Relaxed structures from a DFT study of an adatom of Sn on free-standing monolayer 2H-MoS2

They can include metastable forms and reference structures, such as a clean host or a free molecule. Learned potentials proposed many of the starting structures, and made any amorphous part.

A slab (Mo36S72Sn, charge -1, net moment 1 μB), relaxed in r2SCAN+rVV10:
109
Lattice="19.0338 0 0 -9.5169 16.4837 0 0 0 19" pbc="T T F"
S 0.003 1.84 6.69
S 3.172 1.832 6.699
S 6.345 1.83 6.7
S 9.517 1.831 6.7
S 12.687 1.832 6.699
S 15.858 1.839 6.689
S -1.587 4.579 6.702
S 1.587 4.58 6.7
S 4.759 4.579 6.7
S 7.93 4.579 6.7
S 11.103 4.578 6.7
S 14.275 4.581 6.7
S -3.172 7.325 6.703
S 0 7.326 6.703
S 3.171 7.326 6.702
S 6.344 7.324 6.7
S 9.518 7.325 6.7
S 12.689 7.326 6.702
S -4.757 10.073 6.703
S -1.587 10.073 6.704
S 1.585 10.072 6.703
S 4.757 10.071 6.7
S 7.93 10.072 6.699
S 11.105 10.07 6.7
S -6.345 12.82 6.702
S -3.172 12.819 6.703
S 0.001 12.82 6.703
S 3.171 12.82 6.701
S 6.338 12.812 6.69
S 9.523 12.814 6.69
S -7.922 15.565 6.69
S -4.755 15.567 6.7
S -1.587 15.567 6.702
S 1.583 15.566 6.7
S 4.75 15.566 6.689
S 7.929 15.568 6.706
Mo 0.021 0.013 8.239
Mo 15.838 0.013 8.239
Mo 7.93 13.71 8.239
Mo 6.345 0 8.254
Mo 9.516 0 8.254
Mo 1.585 2.748 8.252
Mo 4.759 2.747 8.253
Mo 7.931 2.746 8.254
Mo 11.102 2.747 8.253
Mo 14.275 2.748 8.252
Mo 17.448 2.742 8.251
Mo -3.173 5.493 8.255
Mo 0 5.494 8.255
Mo 3.173 5.495 8.255
Mo 6.344 5.494 8.254
Mo 9.517 5.494 8.254
Mo 12.688 5.494 8.254
Mo -4.758 8.241 8.256
Mo -1.586 8.241 8.257
Mo 1.586 8.241 8.256
Mo 4.758 8.24 8.254
Mo 7.93 8.24 8.253
Mo 11.103 8.24 8.254
Mo -6.345 10.988 8.255
Mo -3.173 10.989 8.257
Mo 0 10.989 8.257
Mo 3.172 10.988 8.255
Mo 6.343 10.988 8.252
Mo 9.518 10.988 8.252
Mo -4.759 13.736 8.255
Mo -1.586 13.736 8.256
Mo 1.586 13.736 8.255
Mo 4.763 13.738 8.251
Mo 11.099 13.738 8.251
Mo -6.344 16.482 8.252
Mo 3.171 16.482 8.252
S 0.003 1.829 9.807
S 3.172 1.832 9.806
S 6.344 1.831 9.807
S 9.517 1.832 9.807
S 12.687 1.832 9.806
S 15.859 1.828 9.806
S -1.587 4.574 9.807
S 1.587 4.577 9.808
S 4.76 4.578 9.807
S 7.93 4.579 9.807
S 11.102 4.577 9.807
S 14.275 4.578 9.808
S -3.173 7.323 9.81
S 0.001 7.325 9.81
S 3.172 7.325 9.809
S 6.345 7.324 9.807
S 9.517 7.325 9.807
S 12.687 7.325 9.808
S -4.759 10.073 9.81
S -1.587 10.073 9.81
S 1.587 10.072 9.81
S 4.76 10.073 9.807
S 7.93 10.072 9.806
S 11.102 10.071 9.807
S -6.35 12.823 9.806
S -3.173 12.82 9.81
S 0.002 12.821 9.81
S 3.176 12.823 9.807
S 6.348 12.818 9.806
S 9.514 12.82 9.806
S -7.932 15.57 9.806
S -4.758 15.569 9.807
S -1.587 15.569 9.808
S 1.586 15.567 9.808
S 4.76 15.571 9.806
S 7.929 15.568 9.785
Sn 7.912 15.574 12.311

A slab (Mo36S72Sn, charge -1, net moment 1 μB), relaxed in r2SCAN+rVV10:
109
Lattice="19.0338 0 0 -9.5169 16.4837 0 0 0 19" pbc="T T F"
S -0.006 1.839 6.926
S 3.172 1.832 6.908
S 6.343 1.831 6.909
S 9.514 1.831 6.905
S 12.686 1.833 6.902
S 15.846 1.841 6.864
S -1.589 4.584 6.905
S 1.591 4.575 6.918
S 4.755 4.581 6.915
S 7.926 4.581 6.908
S 11.099 4.581 6.902
S 14.272 4.58 6.902
S -3.169 7.329 6.908
S 0.002 7.321 6.917
S 3.171 7.327 6.917
S 6.342 7.327 6.912
S 9.513 7.329 6.908
S 12.688 7.329 6.905
S -4.756 10.074 6.909
S -1.583 10.072 6.912
S 1.588 10.072 6.916
S 4.757 10.074 6.917
S 7.927 10.075 6.915
S 11.102 10.075 6.909
S -6.343 12.819 6.909
S -3.167 12.817 6.908
S 0.002 12.818 6.912
S 3.177 12.821 6.917
S 6.35 12.818 6.917
S 9.517 12.82 6.908
S -7.92 15.562 6.891
S -4.757 15.567 6.908
S -1.586 15.565 6.909
S 1.585 15.564 6.908
S 4.752 15.567 6.904
S 7.922 15.569 6.928
Mo 15.84 0.058 8.447
Mo 17.388 2.735 8.447
Mo 3.171 0 8.461
Mo 9.516 0 8.462
Mo 12.685 0.003 8.459
Mo 1.609 2.747 8.468
Mo 4.757 2.745 8.468
Mo 7.931 2.748 8.461
Mo 14.284 2.742 8.453
Mo 11.098 2.752 8.457
Mo 0.001 5.487 8.471
Mo 3.171 5.498 8.472
Mo 6.344 5.497 8.467
Mo 9.516 5.495 8.46
Mo 12.683 5.496 8.457
Mo 15.857 5.496 8.459
Mo -4.759 8.242 8.462
Mo -1.584 8.242 8.467
Mo 1.585 8.243 8.472
Mo 4.76 8.241 8.471
Mo 7.928 8.241 8.467
Mo 11.103 8.241 8.462
Mo -6.342 10.989 8.463
Mo -3.17 10.988 8.465
Mo 0.001 10.988 8.469
Mo 3.17 10.99 8.472
Mo 6.341 10.988 8.472
Mo 9.518 10.991 8.468
Mo -7.932 13.737 8.462
Mo -4.752 13.732 8.462
Mo -1.584 13.734 8.465
Mo 1.587 13.734 8.467
Mo 4.765 13.739 8.47
Mo 7.942 13.715 8.468
Mo -9.491 16.47 8.458
Mo -3.171 16.482 8.463
S 3.181 1.827 10.029
S 6.348 1.829 10.018
S 9.518 1.833 10.015
S 12.687 1.835 10.013
S 15.866 1.828 10.049
S -1.601 4.567 10.011
S 1.589 4.577 10.027
S 4.76 4.579 10.023
S 7.932 4.579 10.018
S 11.102 4.579 10.013
S 14.271 4.578 10.013
S -3.174 7.324 10.018
S -0.003 7.321 10.024
S 3.172 7.327 10.028
S 6.346 7.325 10.025
S 9.517 7.325 10.019
S 12.688 7.324 10.015
S -4.758 10.072 10.018
S -1.587 10.073 10.024
S 1.585 10.074 10.028
S 4.757 10.073 10.028
S 7.931 10.071 10.023
S 11.107 10.071 10.019
S -6.343 12.82 10.018
S -3.169 12.819 10.021
S -0.001 12.821 10.024
S 3.175 12.825 10.023
S 6.348 12.818 10.027
S 9.524 12.815 10.03
S -7.923 15.564 10.019
S -4.757 15.566 10.017
S -1.585 15.568 10.018
S 1.587 15.571 10.018
S 4.761 15.586 10.011
S -0.034 1.816 10.069
S 7.926 15.606 10.069
Sn 18.195 0.473 12.136

A slab (Mo36S72Sn, charge -1, net moment 1 μB), relaxed in r2SCAN+rVV10:
109
Lattice="19.0338 0 0 -9.5169 16.4837 0 0 0 19" pbc="T T F"
S 0.005 1.84 6.69
S 3.176 1.83 6.7
S 6.349 1.831 6.701
S 9.518 1.831 6.7
S 12.691 1.83 6.699
S 15.862 1.839 6.69
S -1.584 4.578 6.702
S 1.59 4.581 6.701
S 4.761 4.579 6.701
S 7.933 4.577 6.701
S 11.106 4.579 6.7
S 14.277 4.581 6.7
S -3.169 7.326 6.703
S 0.002 7.326 6.703
S 3.174 7.325 6.702
S 6.348 7.325 6.7
S 9.519 7.326 6.7
S 12.692 7.325 6.702
S -4.756 10.073 6.703
S -1.584 10.072 6.704
S 1.589 10.073 6.703
S 4.759 10.071 6.7
S 7.933 10.071 6.699
S 11.108 10.071 6.701
S -6.342 12.819 6.702
S -3.169 12.819 6.703
S 0.002 12.82 6.703
S 3.174 12.819 6.701
S 6.341 12.813 6.689
S 9.525 12.814 6.69
S -7.918 15.566 6.69
S -4.754 15.567 6.701
S -1.584 15.565 6.702
S 1.587 15.567 6.7
S 4.751 15.566 6.689
S 7.933 15.566 6.706
Mo 0.024 0.011 8.238
Mo 15.841 0.011 8.239
Mo 7.933 13.709 8.239
Mo 6.348 0 8.255
Mo 9.519 0 8.255
Mo -1.584 2.742 8.251
Mo 1.588 2.748 8.252
Mo 4.762 2.747 8.253
Mo 7.933 2.746 8.254
Mo 11.105 2.747 8.253
Mo 14.279 2.747 8.252
Mo -3.17 5.493 8.255
Mo 0.003 5.494 8.255
Mo 3.176 5.494 8.255
Mo 6.347 5.494 8.254
Mo 9.52 5.494 8.254
Mo 12.691 5.494 8.255
Mo -4.756 8.241 8.257
Mo -1.584 8.241 8.257
Mo 1.589 8.241 8.256
Mo 4.761 8.24 8.255
Mo 7.933 8.24 8.253
Mo 11.105 8.24 8.255
Mo -6.342 10.988 8.255
Mo -3.17 10.988 8.257
Mo 0.003 10.988 8.257
Mo 3.175 10.988 8.255
Mo 6.346 10.988 8.252
Mo 9.521 10.988 8.252
Mo -7.932 13.738 8.251
Mo -4.756 13.736 8.255
Mo -1.584 13.736 8.256
Mo 1.589 13.736 8.255
Mo 4.765 13.738 8.25
Mo -6.341 16.482 8.252
Mo 3.174 16.482 8.252
S 0.004 1.828 9.806
S 3.175 1.83 9.806
S 6.348 1.831 9.808
S 9.519 1.832 9.808
S 12.691 1.83 9.806
S 15.863 1.828 9.806
S -1.584 4.572 9.807
S 1.59 4.578 9.808
S 4.761 4.578 9.808
S 7.933 4.577 9.807
S 11.106 4.578 9.808
S 14.277 4.578 9.808
S -3.169 7.324 9.81
S 0.002 7.325 9.81
S 3.175 7.324 9.809
S 6.349 7.325 9.808
S 9.518 7.326 9.808
S 12.691 7.324 9.809
S -4.757 10.074 9.81
S -1.584 10.072 9.81
S 1.591 10.073 9.81
S 4.761 10.073 9.808
S 7.933 10.071 9.806
S 11.106 10.072 9.808
S -6.347 12.822 9.807
S -3.17 12.821 9.81
S 0.003 12.821 9.81
S 3.179 12.821 9.807
S 6.351 12.819 9.806
S 9.515 12.82 9.806
S -7.929 15.571 9.806
S -4.756 15.569 9.808
S -1.584 15.567 9.809
S 1.59 15.568 9.808
S 4.761 15.571 9.806
S 7.933 15.566 9.785
Sn 7.937 15.555 12.311

A slab (Mo36S72Sn, charge -1, net moment 3 μB), relaxed in r2SCAN+rVV10:
109
Lattice="19.0338 0 0 -9.5169 16.4837 0 0 0 19" pbc="T T F"
S 0.003 1.841 6.692
S 3.172 1.831 6.702
S 6.346 1.83 6.702
S 9.516 1.832 6.702
S 12.687 1.83 6.701
S 15.859 1.839 6.692
S -1.587 4.579 6.704
S 1.587 4.58 6.702
S 4.758 4.58 6.702
S 7.93 4.578 6.702
S 11.103 4.578 6.702
S 14.274 4.582 6.702
S -3.172 7.325 6.705
S -0.001 7.327 6.705
S 3.17 7.326 6.704
S 6.345 7.325 6.702
S 9.517 7.326 6.702
S 12.689 7.325 6.704
S -4.758 10.073 6.704
S -1.587 10.072 6.706
S 1.586 10.072 6.705
S 4.756 10.071 6.702
S 7.929 10.071 6.701
S 11.105 10.07 6.702
S -6.345 12.819 6.703
S -3.171 12.819 6.705
S -0.001 12.82 6.705
S 3.171 12.819 6.704
S 6.338 12.812 6.692
S 9.523 12.814 6.692
S -7.921 15.565 6.692
S -4.756 15.567 6.702
S -1.587 15.566 6.704
S 1.583 15.566 6.702
S 4.748 15.566 6.692
S 7.929 15.567 6.708
Mo 0.022 0.013 8.241
Mo 15.837 0.012 8.241
Mo 7.93 13.709 8.241
Mo 6.345 0 8.256
Mo 9.516 -0.001 8.256
Mo 1.585 2.749 8.254
Mo 4.759 2.747 8.255
Mo 7.931 2.747 8.256
Mo 11.102 2.747 8.255
Mo 14.275 2.748 8.254
Mo 17.447 2.743 8.253
Mo -3.173 5.494 8.257
Mo 0 5.494 8.257
Mo 3.173 5.495 8.256
Mo 6.345 5.494 8.256
Mo 9.516 5.494 8.256
Mo 12.688 5.494 8.256
Mo -4.758 8.241 8.258
Mo -1.587 8.241 8.259
Mo 1.586 8.241 8.258
Mo 4.758 8.241 8.256
Mo 7.931 8.24 8.255
Mo 11.102 8.24 8.256
Mo -6.345 10.988 8.257
Mo -3.173 10.988 8.259
Mo 0 10.988 8.259
Mo 3.172 10.988 8.257
Mo 6.341 10.987 8.254
Mo 9.518 10.987 8.254
Mo -4.759 13.736 8.257
Mo -1.586 13.736 8.258
Mo 1.585 13.736 8.257
Mo 4.762 13.738 8.253
Mo 11.1 13.737 8.253
Mo -6.343 16.481 8.254
Mo 3.169 16.481 8.254
S 0.002 1.83 9.808
S 3.172 1.831 9.808
S 6.345 1.831 9.809
S 9.517 1.832 9.809
S 12.687 1.83 9.808
S 15.86 1.828 9.808
S -1.588 4.574 9.809
S 1.587 4.578 9.81
S 4.759 4.579 9.809
S 7.93 4.578 9.809
S 11.103 4.577 9.809
S 14.274 4.579 9.809
S -3.172 7.324 9.812
S 0 7.326 9.812
S 3.172 7.325 9.811
S 6.346 7.325 9.809
S 9.516 7.326 9.809
S 12.687 7.324 9.81
S -4.76 10.074 9.812
S -1.587 10.072 9.812
S 1.587 10.073 9.812
S 4.758 10.073 9.81
S 7.929 10.072 9.808
S 11.103 10.072 9.809
S -6.349 12.821 9.809
S -3.172 12.82 9.812
S 0 12.821 9.812
S 3.175 12.822 9.809
S 6.348 12.818 9.809
S 9.514 12.82 9.808
S -7.931 15.57 9.808
S -4.758 15.569 9.81
S -1.587 15.568 9.811
S 1.586 15.567 9.81
S 4.759 15.571 9.809
S 7.929 15.567 9.785
Sn 7.928 15.567 12.308

A slab (Mo36S72Sn, charge -1, net moment 1 μB), relaxed in HSE06:
109
Lattice="18.902 0 0 -9.451 16.3696 0 0 0 19" pbc="T T F"
S -0.007 1.826 6.918
S 3.152 1.819 6.903
S 6.3 1.818 6.904
S 9.449 1.818 6.902
S 12.598 1.82 6.899
S 15.734 1.829 6.863
S 1.579 4.545 6.911
S 4.722 4.549 6.91
S 7.872 4.549 6.904
S 11.022 4.549 6.899
S 14.174 4.55 6.899
S -1.578 4.553 6.901
S -3.147 7.279 6.904
S 0.002 7.272 6.913
S 3.148 7.277 6.912
S 6.297 7.277 6.908
S 9.448 7.278 6.904
S 12.601 7.278 6.902
S -4.722 10.004 6.905
S -1.571 10.003 6.908
S 1.576 10.003 6.912
S 4.723 10.005 6.912
S 7.873 10.005 6.91
S 11.026 10.005 6.905
S -6.297 12.729 6.903
S -3.145 12.729 6.904
S 0.003 12.729 6.908
S 3.155 12.732 6.913
S 6.305 12.729 6.912
S 9.451 12.731 6.903
S -7.859 15.45 6.882
S -4.721 15.458 6.903
S -1.573 15.457 6.905
S 1.574 15.456 6.904
S 4.719 15.46 6.901
S 7.866 15.462 6.917
Mo 3.153 -0.001 8.447
Mo 12.596 0.001 8.448
Mo 15.731 0.059 8.434
Mo 7.876 2.728 8.45
Mo 11.022 2.732 8.446
Mo 14.182 2.725 8.442
Mo 17.265 2.717 8.434
Mo -3.154 5.46 8.448
Mo 9.45 5.457 8.449
Mo 12.596 5.458 8.446
Mo 11.026 8.185 8.45
Mo -7.875 13.639 8.447
Mo -4.718 13.638 8.45
Mo -9.419 16.35 8.44
Mo 9.451 -0.001 8.451
Mo 1.598 2.731 8.452
Mo 4.726 2.726 8.453
Mo 0.002 5.451 8.458
Mo 3.149 5.46 8.459
Mo 6.3 5.458 8.454
Mo -4.725 8.185 8.451
Mo -1.574 8.186 8.456
Mo 1.574 8.186 8.46
Mo 4.726 8.185 8.459
Mo 7.874 8.184 8.454
Mo -6.297 10.912 8.451
Mo -3.147 10.912 8.454
Mo 0.001 10.913 8.458
Mo 3.149 10.914 8.46
Mo 6.297 10.912 8.459
Mo 9.453 10.914 8.454
Mo -1.573 13.639 8.454
Mo 1.575 13.64 8.456
Mo 4.732 13.643 8.458
Mo 7.885 13.621 8.453
Mo -3.147 16.367 8.45
S 3.158 1.816 10.006
S 6.303 1.816 9.998
S 9.452 1.82 9.996
S 12.599 1.822 9.993
S 15.757 1.816 10.029
S -1.589 4.535 9.989
S 1.578 4.544 10.006
S 4.727 4.547 10.001
S 7.877 4.547 9.998
S 11.025 4.547 9.994
S 14.173 4.547 9.993
S -3.152 7.274 9.999
S -0.003 7.271 10.003
S 3.15 7.276 10.007
S 6.302 7.275 10.004
S 9.451 7.275 9.998
S 12.601 7.274 9.996
S -4.724 10.003 9.999
S -1.576 10.004 10.004
S 1.574 10.004 10.008
S 4.724 10.004 10.007
S 7.877 10.002 10.002
S 11.03 10.003 9.998
S -6.298 12.731 9.996
S -3.148 12.731 10.001
S 0 12.732 10.004
S 3.153 12.737 10.003
S 6.304 12.73 10.007
S 9.458 12.726 10.007
S -7.869 15.456 9.999
S -4.723 15.458 9.996
S -1.574 15.46 9.999
S 1.576 15.463 9.999
S 4.73 15.478 9.989
S 7.88 15.503 10.049
S -0.036 1.794 10.052
Sn 18.066 0.485 12.137

A slab (Mo36S72Sn, charge -2), relaxed in r2SCAN+rVV10:
109
Lattice="19.0338 0 0 -9.5169 16.4837 0 0 0 19" pbc="T T F"
S 15.861 1.85 6.719
S 0.004 1.85 6.718
S 6.331 12.809 6.718
S 9.534 12.809 6.717
S -7.912 15.56 6.717
S 4.743 15.56 6.719
S 7.932 15.568 6.748
S 3.17 1.829 6.751
S 6.346 1.829 6.754
S 9.519 1.829 6.754
S 12.695 1.829 6.752
S -1.585 4.578 6.757
S 1.585 4.581 6.756
S 4.758 4.579 6.753
S 7.933 4.578 6.755
S 11.107 4.579 6.754
S 14.279 4.581 6.757
S -3.169 7.329 6.761
S -0.001 7.329 6.761
S 3.171 7.328 6.76
S 6.345 7.327 6.753
S 9.52 7.327 6.754
S 12.694 7.327 6.761
S -4.753 10.073 6.761
S -1.585 10.073 6.765
S 1.584 10.073 6.761
S 4.756 10.074 6.756
S 7.933 10.078 6.751
S 11.108 10.074 6.756
S -6.344 12.821 6.757
S -3.169 12.817 6.761
S 0 12.817 6.761
S 3.175 12.821 6.757
S -4.756 15.564 6.756
S -1.584 15.564 6.761
S 1.587 15.564 6.756
Mo 0.047 0.025 8.262
Mo 6.347 0.002 8.311
Mo 9.518 0.002 8.311
Mo 15.818 0.025 8.263
Mo 1.575 2.738 8.302
Mo 4.76 2.747 8.307
Mo 7.933 2.743 8.309
Mo 11.105 2.747 8.307
Mo 14.29 2.738 8.303
Mo 17.449 2.724 8.296
Mo -3.166 5.498 8.313
Mo -0.003 5.498 8.312
Mo 3.176 5.494 8.311
Mo 6.343 5.496 8.308
Mo 9.522 5.496 8.309
Mo 12.688 5.494 8.311
Mo -4.754 8.243 8.318
Mo -1.584 8.24 8.319
Mo 1.585 8.243 8.317
Mo 4.762 8.24 8.311
Mo 7.932 8.242 8.307
Mo 11.103 8.24 8.311
Mo -6.338 10.991 8.312
Mo -3.172 10.989 8.319
Mo 0.003 10.989 8.319
Mo 3.169 10.991 8.312
Mo 6.347 11.004 8.301
Mo 9.517 11.005 8.301
Mo -4.756 13.731 8.312
Mo -1.585 13.733 8.318
Mo 1.587 13.731 8.313
Mo 4.78 13.748 8.296
Mo 7.933 13.684 8.262
Mo 11.084 13.748 8.295
Mo -6.357 16.476 8.302
Mo 3.188 16.477 8.302
S -0.002 1.806 9.864
S 3.168 1.828 9.86
S 6.344 1.831 9.865
S 9.521 1.831 9.865
S 12.697 1.828 9.86
S 15.867 1.807 9.865
S -1.584 4.558 9.859
S 1.583 4.57 9.863
S 4.759 4.577 9.865
S 7.932 4.579 9.864
S 11.106 4.577 9.865
S 14.282 4.57 9.864
S -3.17 7.323 9.874
S 0.001 7.323 9.874
S 3.176 7.325 9.867
S 6.347 7.328 9.864
S 9.517 7.328 9.865
S 12.689 7.325 9.867
S -4.759 10.075 9.874
S -1.584 10.073 9.876
S 1.59 10.075 9.874
S 4.766 10.081 9.863
S 7.932 10.08 9.86
S 11.099 10.082 9.863
S -6.362 12.831 9.859
S -3.173 12.821 9.874
S 0.004 12.821 9.874
S 3.192 12.831 9.859
S 6.366 12.836 9.864
S 9.499 12.837 9.865
S -7.953 15.577 9.865
S -4.767 15.568 9.863
S -1.585 15.57 9.867
S 1.597 15.568 9.864
S 4.783 15.576 9.865
S 7.934 15.567 9.891
Sn 7.956 15.556 12.283

A slab (Mo36S72Sn, charge -2), relaxed in r2SCAN+rVV10:
109
Lattice="19.0338 0 0 -9.5169 16.4837 0 0 0 19" pbc="T T F"
S 0.001 1.845 6.904
S 3.175 1.842 6.901
S 6.347 1.843 6.9
S 9.522 1.843 6.907
S 12.692 1.842 6.916
S 15.857 1.834 6.919
S -1.59 4.583 6.915
S 1.581 4.591 6.909
S 4.759 4.59 6.902
S 7.935 4.592 6.907
S 11.104 4.589 6.91
S 14.276 4.589 6.919
S -3.176 7.334 6.917
S -0.005 7.334 6.912
S 3.169 7.337 6.909
S 6.346 7.337 6.909
S 9.519 7.338 6.917
S 12.69 7.337 6.92
S -4.766 10.083 6.916
S -1.591 10.08 6.912
S 1.578 10.078 6.906
S 4.757 10.084 6.909
S 7.93 10.083 6.903
S 11.094 10.083 6.92
S -6.341 12.829 6.905
S -3.173 12.825 6.909
S -0.002 12.827 6.909
S 3.172 12.829 6.908
S 6.335 12.824 6.885
S 9.526 12.831 6.924
S -7.917 15.585 6.856
S -4.757 15.579 6.901
S -1.585 15.577 6.902
S 1.588 15.578 6.909
S 4.758 15.577 6.902
S 7.936 15.586 6.923
Mo 3.156 0.001 8.449
Mo -7.914 13.81 8.441
Mo -9.453 16.476 8.44
Mo 6.351 0.014 8.453
Mo 9.511 0.01 8.458
Mo 12.696 0.003 8.465
Mo 15.833 -0.002 8.466
Mo -1.586 2.753 8.469
Mo 1.59 2.755 8.456
Mo 4.766 2.76 8.453
Mo 7.93 2.756 8.457
Mo 11.102 2.763 8.465
Mo 14.275 2.758 8.47
Mo -3.168 5.505 8.471
Mo -0.01 5.503 8.466
Mo 3.176 5.502 8.459
Mo 6.341 5.499 8.459
Mo 9.522 5.501 8.465
Mo 12.68 5.5 8.471
Mo -1.589 8.25 8.468
Mo -4.756 8.255 8.472
Mo 1.582 8.253 8.463
Mo 4.755 8.252 8.46
Mo 7.929 8.261 8.466
Mo 11.104 8.252 8.471
Mo -6.348 11.001 8.47
Mo -3.179 10.992 8.466
Mo -0.001 10.994 8.463
Mo 3.159 10.991 8.458
Mo 6.353 11.004 8.456
Mo 9.493 10.98 8.467
Mo -4.758 13.75 8.457
Mo 1.585 13.743 8.459
Mo 7.902 13.731 8.45
Mo -1.586 13.75 8.46
Mo 4.767 13.751 8.456
S 0.013 1.825 10.004
S 3.177 1.839 10.007
S 6.344 1.841 10.008
S 9.515 1.841 10.014
S 12.687 1.84 10.018
S 15.86 1.833 10.021
S -1.585 4.582 10.022
S 1.586 4.584 10.012
S 4.759 4.585 10.012
S 7.93 4.587 10.014
S 11.099 4.586 10.025
S 14.276 4.588 10.024
S -3.172 7.336 10.026
S 0 7.335 10.02
S 3.172 7.335 10.012
S 6.339 7.333 10.013
S 9.515 7.334 10.019
S 12.689 7.337 10.024
S -4.763 10.088 10.023
S -1.586 10.084 10.021
S 1.581 10.08 10.018
S 4.759 10.087 10.01
S 7.92 10.079 10.031
S 11.095 10.086 10.022
S -3.176 12.833 10.013
S -0.001 12.83 10.012
S 3.176 12.829 10.009
S 6.342 12.829 10.014
S -6.353 12.85 10.005
S -7.937 15.574 10.044
S -4.758 15.583 10.008
S -1.589 15.58 10.012
S 1.581 15.575 10.013
S 4.749 15.571 10.03
S 9.512 12.874 10.072
S 7.966 15.552 10.071
Sn 8.79 14.245 12.144

A slab (Mo36S72Sn, charge -2, net moment 2 μB), relaxed in r2SCAN+rVV10:
109
Lattice="19.0338 0 0 -9.5169 16.4837 0 0 0 19" pbc="T T F"
S -0.008 1.826 6.71
S 3.171 1.825 6.688
S 6.338 1.826 6.694
S 9.509 1.825 6.693
S 12.679 1.825 6.693
S 15.846 1.825 6.688
S -1.597 4.58 6.688
S 1.58 4.581 6.688
S 4.75 4.574 6.694
S 7.923 4.573 6.692
S 11.094 4.573 6.692
S 14.266 4.573 6.693
S -3.181 7.323 6.694
S -0.008 7.32 6.696
S 3.164 7.322 6.694
S 6.336 7.321 6.692
S 9.508 7.321 6.691
S 12.681 7.321 6.692
S -4.766 10.068 6.693
S -1.594 10.068 6.694
S 1.577 10.068 6.695
S 4.749 10.068 6.693
S 7.922 10.068 6.692
S 11.095 10.068 6.692
S -6.352 12.814 6.694
S -3.18 12.816 6.694
S -0.008 12.815 6.695
S 3.163 12.815 6.695
S 6.335 12.814 6.693
S 9.508 12.815 6.693
S -7.934 15.557 6.688
S -4.767 15.563 6.695
S -1.595 15.562 6.695
S 1.578 15.562 6.695
S 4.751 15.563 6.696
S 7.918 15.557 6.688
Mo 4.751 2.741 8.245
Mo 7.924 2.743 8.244
Mo 11.094 2.742 8.244
Mo 14.265 2.741 8.244
Mo 1.602 2.756 8.239
Mo 17.415 2.756 8.238
Mo -0.009 5.486 8.245
Mo 3.164 5.491 8.245
Mo 6.338 5.49 8.244
Mo 9.508 5.489 8.243
Mo 12.681 5.49 8.243
Mo 15.852 5.491 8.244
Mo -1.594 8.237 8.246
Mo 1.577 8.237 8.246
Mo 4.752 8.237 8.244
Mo 7.922 8.236 8.243
Mo 11.095 8.237 8.243
Mo 14.265 8.237 8.244
Mo -3.18 10.984 8.245
Mo -0.009 10.983 8.246
Mo 3.164 10.984 8.246
Mo 6.336 10.983 8.244
Mo 9.509 10.983 8.243
Mo 12.681 10.982 8.244
Mo -4.766 13.731 8.246
Mo -1.595 13.731 8.246
Mo 1.578 13.731 8.246
Mo 4.75 13.731 8.246
Mo 7.92 13.73 8.244
Mo 11.096 13.73 8.244
Mo -6.356 16.48 8.245
Mo -3.181 16.478 8.246
Mo -0.008 16.478 8.246
Mo 3.163 16.478 8.246
Mo 6.34 16.48 8.245
Mo 9.508 16.45 8.239
S -0.009 1.826 9.778
S 3.167 1.828 9.799
S 6.338 1.827 9.796
S 9.509 1.827 9.796
S 12.679 1.827 9.796
S 15.85 1.829 9.799
S -1.598 4.575 9.799
S 1.581 4.576 9.799
S 4.752 4.575 9.796
S 7.923 4.574 9.795
S 11.094 4.574 9.795
S 14.265 4.574 9.795
S -3.182 7.322 9.796
S -0.009 7.319 9.797
S 3.165 7.323 9.797
S 6.337 7.321 9.795
S 9.509 7.321 9.794
S 12.68 7.321 9.795
S -4.767 10.068 9.796
S -1.595 10.068 9.797
S 1.578 10.068 9.797
S 4.751 10.068 9.796
S 7.923 10.067 9.795
S 11.094 10.067 9.795
S -6.352 12.813 9.796
S -3.181 12.815 9.797
S -0.009 12.815 9.797
S 3.164 12.815 9.797
S 6.336 12.813 9.796
S 9.508 12.813 9.795
S -7.94 15.559 9.799
S -4.769 15.563 9.797
S -1.594 15.563 9.797
S 1.578 15.563 9.797
S 4.752 15.564 9.796
S 7.923 15.558 9.799
Sn 0.001 1.828 12.312
